Relaxed structures: Fm-3m Pt(111) on Fd-3m YNi2(111)

13 cells of Pt(111) on 4 of YNi2(111), with [4-1-3] along [10-1]; the film is strained by +0.1% and +0.1% in the plane and +0.1% along its normal. The learned potential PET-MAD placed the film on the substrate, for up to three pairs of terminations. DFT then relaxed up to 6 Å on each side of the interface, with the rest of the substrate held and the rest of the film rigid, and the same atoms of each slab alone.

The interface (Ni48Pt78Y24), relaxed in r2SCAN+rVV10:
150
Lattice="10.0423 0 0 -5.0211 8.6969 0 0 0 38.4" pbc="T T F"
Ni 1.246 0.717 7.207
Ni 3.77 0.719 7.206
Ni 6.267 0.717 7.207
Ni 8.791 0.719 7.206
Ni 2.508 2.905 7.206
Ni 7.529 2.905 7.206
Ni -1.264 5.066 7.207
Ni 1.26 5.067 7.206
Ni 3.757 5.066 7.207
Ni 6.281 5.067 7.206
Ni -0.003 7.254 7.206
Ni 5.019 7.254 7.206
Y -0.001 2.897 8.269
Y 5.021 2.897 8.269
Y -2.511 7.245 8.269
Y 2.51 7.245 8.269
Ni 2.51 1.448 9.147
Ni 7.531 1.448 9.147
Ni -0.001 5.796 9.147
Ni 5.02 5.796 9.147
Y 2.51 4.346 9.593
Y 7.531 4.346 9.593
Y -0.001 8.695 9.593
Y 5.02 8.695 9.593
Ni -1.246 2.18 11.127
Ni 1.243 2.181 11.128
Ni 3.775 2.18 11.127
Ni 6.264 2.181 11.128
Ni -0.001 4.334 11.128
Ni 5.021 4.334 11.128
Ni -3.757 6.529 11.127
Ni -1.268 6.529 11.128
Ni 1.265 6.529 11.127
Ni 3.753 6.529 11.128
Ni -2.511 8.683 11.128
Ni 2.51 8.683 11.128
Y -2.506 4.375 12.659
Y 2.51 4.36 12.655
Y -0.01 8.681 12.663
Y 5.021 8.689 12.684
Ni 5.036 2.893 13.142
Ni 0.001 2.886 13.172
Ni -2.523 7.264 13.156
Ni 2.523 7.261 13.177
Y 7.529 1.461 13.638
Y 2.509 1.467 13.662
Y 0.014 5.793 13.688
Y 5.013 5.793 13.701
Ni 3.769 3.628 15.13
Ni 5.017 1.413 15.154
Ni 0.003 1.455 15.246
Ni -1.237 3.641 15.202
Ni 1.254 3.616 15.199
Ni 6.309 3.648 15.153
Ni -2.485 5.834 15.184
Ni 2.531 5.817 15.204
Ni -1.266 7.949 15.203
Ni -3.761 7.974 15.221
Ni 1.263 7.958 15.22
Ni 3.767 7.964 15.26
Y 2.464 1.278 16.747
Y 7.59 1.401 16.694
Y -0.01 5.84 16.8
Y 5.185 5.957 16.821
Ni 2.557 4.341 17.077
Ni -2.479 4.435 17.145
Ni -0.051 8.632 17.187
Ni 0.006 0 17.387
Y 5.05 2.894 17.567
Y 0.029 2.855 18.015
Y 2.534 7.25 18.114
Y -2.462 7.32 18.535
Pt 2.711 2.751 19.099
Pt 3.983 5.006 19.146
Pt 6.092 0.787 19.204
Pt 7.376 3.022 19.169
Pt 1.43 4.946 19.281
Pt -1.118 5.016 19.332
Pt 8.63 0.838 19.469
Pt 1.124 0.851 19.665
Pt 4.871 7.324 19.687
Pt 0.257 7.142 19.817
Pt 6.447 5.279 20.004
Pt 3.671 0.53 20.095
Pt 5.002 2.921 20.422
Pt 7.578 2.133 21.831
Pt 0.209 2.846 21.865
Pt 0.961 5.486 21.921
Pt 3.677 6.19 21.924
Pt 1.803 8.157 21.897
Pt 9.507 0.176 22.001
Pt 2.913 3.546 22.045
Pt -1.715 4.809 22.042
Pt -3.628 6.922 22.128
Pt 2.125 0.904 22.195
Pt -0.971 7.484 22.192
Pt 4.944 1.349 22.391
Pt 5.682 4.315 22.42
Pt 7.975 0.591 24.283
Pt -1.275 3.256 24.313
Pt 1.383 3.935 24.296
Pt 2.189 6.604 24.283
Pt 0.598 1.29 24.373
Pt 3.328 1.974 24.441
Pt 6.114 2.603 24.428
Pt 4.055 4.645 24.433
Pt -0.473 5.914 24.369
Pt 4.854 7.306 24.371
Pt -2.452 7.99 24.416
Pt 6.886 5.344 24.467
Pt 0.307 8.557 24.466
Pt 3.765 0.378 26.64
Pt 6.468 1.046 26.64
Pt -0.87 1.716 26.64
Pt 1.833 2.385 26.64
Pt 4.537 3.054 26.64
Pt 7.241 3.723 26.64
Pt -0.098 4.391 26.64
Pt 2.606 5.06 26.64
Pt 5.31 5.729 26.64
Pt -2.029 6.398 26.64
Pt 0.675 7.067 26.64
Pt 3.378 7.736 26.64
Pt -3.96 8.405 26.64
Pt 9.559 0.154 28.889
Pt 2.22 0.823 28.889
Pt 4.924 1.492 28.889
Pt 7.628 2.161 28.889
Pt 0.289 2.83 28.889
Pt 2.993 3.499 28.889
Pt 5.696 4.168 28.889
Pt -1.642 4.837 28.889
Pt 1.061 5.506 28.889
Pt 3.765 6.175 28.889
Pt -3.573 6.844 28.889
Pt -0.87 7.513 28.889
Pt 1.834 8.182 28.889
Pt 8.011 0.601 31.178
Pt 0.672 1.27 31.178
Pt 3.376 1.939 31.178
Pt 6.08 2.608 31.178
Pt -1.259 3.277 31.178
Pt 1.445 3.946 31.178
Pt 4.148 4.615 31.178
Pt 6.852 5.284 31.178
Pt -0.487 5.953 31.178
Pt 2.217 6.622 31.178
Pt 4.921 7.291 31.178
Pt -2.418 7.96 31.178
Pt 0.286 8.629 31.178

The strained slab of Fm-3m Pt(111) alone (Pt78), relaxed in r2SCAN+rVV10:
78
Lattice="10.0423 0 0 -5.0211 8.6969 0 0 0 25.6" pbc="T T F"
Pt 3.733 0.39 7.139
Pt 6.436 1.059 7.139
Pt -0.902 1.728 7.139
Pt 1.802 2.397 7.139
Pt 4.505 3.066 7.139
Pt 7.209 3.735 7.139
Pt -0.13 4.404 7.139
Pt 2.574 5.073 7.139
Pt 5.278 5.742 7.139
Pt -2.061 6.411 7.139
Pt 0.643 7.08 7.139
Pt 3.347 7.749 7.139
Pt -3.992 8.418 7.139
Pt 9.528 0.164 9.428
Pt 2.189 0.833 9.428
Pt 4.893 1.502 9.428
Pt 7.597 2.171 9.428
Pt 0.258 2.84 9.428
Pt 2.962 3.509 9.428
Pt 5.665 4.178 9.428
Pt -1.673 4.847 9.428
Pt 1.03 5.516 9.428
Pt 3.734 6.185 9.428
Pt -3.605 6.854 9.428
Pt -0.901 7.523 9.428
Pt 1.803 8.192 9.428
Pt 7.983 0.61 11.676
Pt 0.645 1.279 11.676
Pt 3.348 1.948 11.676
Pt 6.052 2.617 11.676
Pt -1.286 3.286 11.676
Pt 1.417 3.955 11.676
Pt 4.121 4.624 11.676
Pt 6.825 5.293 11.676
Pt -0.514 5.962 11.676
Pt 2.19 6.631 11.676
Pt 4.894 7.3 11.676
Pt -2.445 7.969 11.676
Pt 0.259 8.638 11.676
Pt 3.738 0.387 13.923
Pt 6.441 1.056 13.923
Pt -0.897 1.725 13.923
Pt 1.807 2.394 13.923
Pt 4.51 3.063 13.923
Pt 7.214 3.732 13.923
Pt -0.125 4.401 13.923
Pt 2.579 5.07 13.923
Pt 5.283 5.739 13.923
Pt -2.056 6.408 13.923
Pt 0.648 7.077 13.923
Pt 3.352 7.746 13.923
Pt -3.987 8.415 13.923
Pt 9.532 0.164 16.172
Pt 2.193 0.833 16.172
Pt 4.897 1.502 16.172
Pt 7.601 2.171 16.172
Pt 0.262 2.84 16.172
Pt 2.966 3.509 16.172
Pt 5.67 4.178 16.172
Pt -1.669 4.847 16.172
Pt 1.035 5.516 16.172
Pt 3.738 6.185 16.172
Pt -3.6 6.854 16.172
Pt -0.897 7.523 16.172
Pt 1.807 8.192 16.172
Pt 7.984 0.611 18.461
Pt 0.645 1.28 18.461
Pt 3.349 1.949 18.461
Pt 6.053 2.618 18.461
Pt -1.286 3.287 18.461
Pt 1.418 3.956 18.461
Pt 4.122 4.625 18.461
Pt 6.825 5.294 18.461
Pt -0.513 5.963 18.461
Pt 2.19 6.632 18.461
Pt 4.894 7.301 18.461
Pt -2.445 7.97 18.461
Pt 0.259 8.639 18.461

The interface (Ni48Pt78Y24), relaxed in r2SCAN+rVV10:
150
Lattice="10.0423 0 0 -5.0211 8.6969 0 0 0 38.4" pbc="T T F"
Y 0.013 2.9 6.685
Y 5.034 2.9 6.685
Y -2.498 7.248 6.685
Y 2.523 7.248 6.685
Ni 1.253 0.721 8.2
Ni 3.764 0.725 8.201
Ni 6.274 0.721 8.2
Ni 8.786 0.725 8.201
Ni 2.513 2.896 8.201
Ni 7.534 2.896 8.201
Ni -1.257 5.069 8.2
Ni 1.254 5.073 8.201
Ni 3.764 5.069 8.2
Ni 6.275 5.073 8.201
Ni 0.002 7.244 8.201
Ni 5.023 7.244 8.201
Y 0.001 2.898 9.728
Y 5.023 2.898 9.728
Y -2.509 7.246 9.728
Y 2.512 7.246 9.728
Ni 2.511 1.449 10.224
Ni 7.532 1.449 10.224
Ni 0 5.798 10.224
Ni 5.021 5.798 10.224
Y 2.51 4.346 10.734
Y 7.531 4.346 10.734
Y -0.001 8.695 10.734
Y 5.021 8.695 10.734
Ni 2.511 0 12.259
Ni 7.532 0 12.259
Ni -1.255 2.174 12.259
Ni 1.255 2.174 12.259
Ni 3.766 2.174 12.259
Ni 6.276 2.174 12.259
Ni 0 4.348 12.259
Ni 5.021 4.348 12.259
Ni -3.766 6.523 12.259
Ni -1.255 6.523 12.259
Ni 1.255 6.523 12.259
Ni 3.766 6.523 12.259
Y 10.017 0.005 13.805
Y -2.508 4.347 13.809
Y 2.532 4.369 13.808
Y 0.009 8.668 13.806
Ni 0.018 2.934 14.271
Ni 5.043 2.866 14.27
Ni -2.547 7.245 14.269
Ni 2.512 7.247 14.312
Y 2.51 1.45 14.821
Y 7.523 1.447 14.905
Y 0.006 5.794 14.906
Y 5.024 5.806 14.906
Ni 4.966 1.366 16.273
Ni -0.01 1.542 16.259
Ni -1.249 3.617 16.29
Ni 1.356 3.618 16.273
Ni 3.854 3.589 16.262
Ni 6.27 3.619 16.29
Ni -2.509 5.805 16.287
Ni 2.599 5.808 16.342
Ni -1.328 7.915 16.259
Ni 1.22 7.891 16.341
Ni 3.718 8.046 16.342
Ni -3.806 8.065 16.27
Y 2.518 1.453 18.012
Y 7.106 1.487 18.108
Y 0.178 5.405 18.108
Y 5.277 6.152 18.108
Ni 7.53 4.347 18.197
Ni -0.189 0.37 18.253
Ni 2.929 4.342 18.254
Ni -0.214 8.342 18.253
Pt 2.5 7.253 20.248
Pt 0.944 1.861 20.288
Pt 3.639 2.605 20.294
Pt 6.34 3.311 20.257
Pt -1.022 3.836 20.259
Pt -2.818 5.898 20.26
Pt -2.094 8.588 20.288
Pt 5.616 0.638 20.371
Pt 8.418 1.147 20.403
Pt 1.656 4.559 20.371
Pt 4.316 5.18 20.402
Pt -0.189 6.716 20.403
Pt 5.26 7.855 20.374
Pt 1.375 0.334 22.647
Pt 4.055 1.022 22.646
Pt 6.791 1.689 22.63
Pt 2.122 3.002 22.648
Pt -2.506 4.349 22.631
Pt 0.17 5.034 22.631
Pt 5.606 6.325 22.634
Pt -0.563 2.363 22.665
Pt 4.848 3.664 22.665
Pt 2.864 5.696 22.673
Pt -1.757 7.027 22.666
Pt 0.994 7.725 22.673
Pt 3.692 8.333 22.675
Pt 7.187 0.12 24.92
Pt -0.152 0.787 24.913
Pt 2.548 1.452 24.921
Pt 5.255 2.116 24.907
Pt 7.95 2.791 24.917
Pt 0.618 3.467 24.908
Pt 3.32 4.127 24.912
Pt 6.028 4.798 24.916
Pt -1.319 5.461 24.912
Pt 1.376 6.135 24.919
Pt 4.094 6.796 24.919
Pt -3.256 7.472 24.911
Pt -0.548 8.145 24.911
Pt 5.665 0.556 27.153
Pt 8.368 1.225 27.153
Pt 1.03 1.894 27.153
Pt 3.733 2.563 27.153
Pt 6.437 3.232 27.153
Pt -0.902 3.901 27.153
Pt 1.802 4.57 27.153
Pt 4.506 5.239 27.153
Pt -2.833 5.908 27.153
Pt -0.129 6.577 27.153
Pt 2.575 7.246 27.153
Pt 5.278 7.915 27.153
Pt -2.06 8.584 27.153
Pt 1.417 0.333 29.402
Pt 4.12 1.002 29.402
Pt 6.824 1.671 29.402
Pt -0.515 2.34 29.402
Pt 2.189 3.008 29.402
Pt 4.893 3.677 29.402
Pt -2.446 4.346 29.402
Pt 0.258 5.015 29.402
Pt 2.961 5.684 29.402
Pt 5.665 6.353 29.402
Pt -1.673 7.022 29.402
Pt 1.03 7.691 29.402
Pt 3.734 8.36 29.402
Pt 7.207 0.11 31.691
Pt -0.132 0.779 31.691
Pt 2.572 1.448 31.691
Pt 5.276 2.117 31.691
Pt 7.98 2.786 31.691
Pt 0.641 3.455 31.691
Pt 3.345 4.124 31.691
Pt 6.048 4.793 31.691
Pt -1.29 5.462 31.691
Pt 1.413 6.131 31.691
Pt 4.117 6.8 31.691
Pt -3.221 7.469 31.691
Pt -0.518 8.138 31.691

The interface (Ni48Pt78Y24), relaxed in r2SCAN+rVV10:
150
Lattice="10.0423 0 0 -5.0211 8.6969 0 0 0 38.4" pbc="T T F"
Ni 0.004 0.003 6.568
Ni 5.025 0.003 6.568
Ni -2.506 4.351 6.568
Ni 2.515 4.351 6.568
Y 0.005 2.894 6.652
Y 5.026 2.894 6.652
Y -2.506 7.242 6.652
Y 2.515 7.242 6.652
Ni 1.272 0.734 8.396
Ni 3.747 0.733 8.395
Ni 6.293 0.734 8.396
Ni 8.768 0.733 8.395
Ni 2.511 2.877 8.395
Ni 7.532 2.877 8.395
Ni -1.238 5.082 8.396
Ni 1.237 5.082 8.395
Ni 3.783 5.082 8.396
Ni 6.258 5.082 8.395
Ni 0.001 7.226 8.395
Ni 5.022 7.226 8.395
Y 0 2.897 9.85
Y 5.021 2.897 9.85
Y -2.511 7.245 9.85
Y 2.511 7.245 9.85
Ni 2.51 1.449 10.427
Ni 7.532 1.449 10.427
Ni 0 5.797 10.427
Ni 5.021 5.797 10.427
Y 2.51 4.345 10.892
Y 7.531 4.345 10.892
Y 0 8.694 10.892
Y 5.021 8.694 10.892
Ni 2.511 0 12.442
Ni 7.532 0 12.442
Ni -1.255 2.174 12.442
Ni 1.255 2.174 12.442
Ni 3.766 2.174 12.442
Ni 6.276 2.174 12.442
Ni 0 4.348 12.442
Ni 5.021 4.348 12.442
Ni -3.766 6.523 12.442
Ni -1.255 6.523 12.442
Ni 1.255 6.523 12.442
Ni 3.766 6.523 12.442
Y 0.001 0 13.954
Y 5.029 0.006 13.967
Y 2.52 4.34 13.963
Y 7.523 4.353 13.96
Ni 0.008 2.903 14.46
Ni 5.023 2.898 14.497
Ni -2.509 7.243 14.463
Ni 2.508 7.252 14.462
Y 0.003 5.796 15.034
Y 2.528 1.449 15.06
Y 7.523 1.467 15.062
Y 5.016 5.784 15.066
Ni 0.031 1.446 16.407
Ni 1.264 3.613 16.43
Ni -1.247 3.65 16.408
Ni -2.52 5.794 16.429
Ni 2.485 5.79 16.41
Ni -3.782 7.95 16.412
Ni -1.235 7.951 16.412
Ni 1.263 7.982 16.434
Ni 3.76 8.001 16.407
Ni 5.036 1.445 16.474
Ni 3.753 3.609 16.473
Ni 6.275 3.639 16.473
Y 2.481 1.138 18.283
Y 7.843 1.599 18.287
Y -0.013 5.792 18.256
Y 4.744 5.975 18.288
Pt 5.037 2.899 20.285
Pt 4.244 0.22 20.383
Pt -0.297 1.565 20.407
Pt 7.752 3.563 20.395
Pt 3.103 4.926 20.401
Pt 3.841 7.651 20.402
Pt -3.5 8.187 20.407
Pt 0.399 4.217 20.497
Pt -1.544 6.26 20.503
Pt 1.191 6.927 20.487
Pt 6.879 0.845 20.621
Pt 2.343 2.328 20.626
Pt 5.893 5.524 20.618
Pt 0.022 0.002 22.76
Pt 2.719 0.659 22.784
Pt 5.372 1.359 22.798
Pt 8.147 2.011 22.78
Pt 0.789 2.675 22.846
Pt 3.542 3.389 22.804
Pt 6.22 3.967 22.799
Pt -1.142 4.686 22.801
Pt 1.566 5.354 22.794
Pt 4.259 6.036 22.781
Pt -3.07 6.705 22.846
Pt -0.355 7.372 22.795
Pt 2.353 8.032 22.846
Pt 8.555 0.461 25.063
Pt 1.21 1.107 25.061
Pt 3.9 1.793 25.063
Pt 6.613 2.45 25.059
Pt -0.732 3.126 25.059
Pt 1.984 3.802 25.066
Pt 4.691 4.47 25.062
Pt -2.654 5.13 25.068
Pt 0.048 5.803 25.066
Pt 2.75 6.47 25.057
Pt 5.439 7.142 25.063
Pt -1.881 7.812 25.057
Pt 0.814 8.485 25.067
Pt 4.323 0.224 27.3
Pt 7.027 0.893 27.3
Pt -0.312 1.562 27.3
Pt 2.392 2.231 27.3
Pt 5.096 2.9 27.3
Pt 7.799 3.569 27.3
Pt 0.461 4.238 27.3
Pt 3.164 4.907 27.3
Pt 5.868 5.576 27.3
Pt -1.47 6.245 27.3
Pt 1.233 6.914 27.3
Pt 3.937 7.583 27.3
Pt -3.402 8.252 27.3
Pt 0.075 0.001 29.549
Pt 2.779 0.67 29.549
Pt 5.482 1.339 29.549
Pt 8.186 2.008 29.549
Pt 0.848 2.677 29.549
Pt 3.551 3.346 29.549
Pt 6.255 4.015 29.549
Pt -1.084 4.684 29.549
Pt 1.62 5.353 29.549
Pt 4.324 6.022 29.549
Pt -3.015 6.691 29.549
Pt -0.311 7.359 29.549
Pt 2.392 8.028 29.549
Pt 8.569 0.447 31.837
Pt 1.231 1.116 31.837
Pt 3.934 1.785 31.837
Pt 6.638 2.454 31.837
Pt -0.701 3.123 31.837
Pt 2.003 3.792 31.837
Pt 4.707 4.461 31.837
Pt -2.632 5.13 31.837
Pt 0.072 5.799 31.837
Pt 2.776 6.468 31.837
Pt 5.479 7.137 31.837
Pt -1.859 7.806 31.837
Pt 0.845 8.475 31.837
